Relaxed crystal structures

BaIn2O4 (Pnma), relaxed in r2SCAN:
{"group": "Pnma", "cell": {"a": 10.158, "b": 3.328, "c": 11.761}, "sites": [["Ba", "4c", 0.2451, 0.25, 0.1514], ["In", "4c", 0.0701, 0.25, 0.3906], ["In", "4c", 0.0793, 0.25, 0.8937], ["O", "4c", 0.0716, 0.25, 0.5744], ["O", "4c", 0.2934, 0.25, 0.8471], ["O", "4c", 0.3857, 0.25, 0.5153], ["O", "4c", 0.4786, 0.25, 0.2825]]}

CdInO(BO3) (Pnma), relaxed in r2SCAN:
{"group": "Pnma", "cell": {"a": 10.168, "b": 3.418, "c": 9.561}, "sites": [["B", "4c", 0.1829, 0.25, 0.8699], ["In", "4c", 0.116, 0.25, 0.5724], ["Cd", "4c", 0.0894, 0.25, 0.166], ["O", "4c", 0.0497, 0.25, 0.8764], ["O", "4c", 0.2505, 0.25, 0.7441], ["O", "4c", 0.2526, 0.25, -0.0036], ["O", "4c", 0.0047, 0.25, 0.3812]]}

TaNbO5 (Pnma), relaxed in r2SCAN:
{"group": "Pnma", "cell": {"a": 7.844, "b": 3.829, "c": 12.963}, "sites": [["Nb", "4c", 0.0268, 0.25, 0.1041], ["Ta", "4c", 0.5268, 0.25, 0.1037], ["O", "4c", 1.0054, 0.25, 0.2505], ["O", "4c", -0.0027, 0.25, 0.9347], ["O", "4c", 0.4979, 0.25, 0.9352], ["O", "4c", 0.257, 0.25, 0.1009], ["O", "4c", 0.7578, 0.25, 0.1009]]}

BaSrTiO4 (Pnma), relaxed in r2SCAN:
{"group": "Pnma", "cell": {"a": 7.89, "b": 3.939, "c": 13.006}, "sites": [["Ba", "4c", 0.6281, 0.25, 0.6008], ["Sr", "4c", 0.6185, 0.25, 0.8918], ["Ti", "4c", 0.125, 0.25, 0.2501], ["O", "4c", 0.3789, 0.25, 0.2543], ["O", "4c", 0.8725, 0.25, 0.748], ["O", "4c", 0.1159, 0.25, 0.4063], ["O", "4c", 0.1421, 0.25, 0.1011]]}

Ba2TiO4 (Pnma), relaxed in r2SCAN:
{"group": "Pnma", "cell": {"a": 26.642, "b": 4.002, "c": 4.032}, "sites": [["Ba", "4c", 0.8026, 0.25, 0.2476], ["Ba", "4c", 0.9474, 0.25, 0.2472], ["Ti", "4c", 0.125, 0.25, 0.2645], ["O", "4c", 0.125, 0.25, 0.7345], ["O", "4c", 0.875, 0.25, 0.7567], ["O", "4c", 0.051, 0.25, 0.2397], ["O", "4c", 0.199, 0.25, 0.2396]]}

Ba2TiO4 (Pnma), relaxed in r2SCANh:
{"group": "Pnma", "cell": {"a": 26.591, "b": 3.992, "c": 4.025}, "sites": [["Ba", "4c", 0.8026, 0.25, 0.2481], ["Ba", "4c", 0.9474, 0.25, 0.2476], ["Ti", "4c", 0.125, 0.25, 0.2643], ["O", "4c", 0.125, 0.25, 0.7332], ["O", "4c", 0.875, 0.25, 0.7576], ["O", "4c", 0.0512, 0.25, 0.2389], ["O", "4c", 0.1988, 0.25, 0.2388]]}
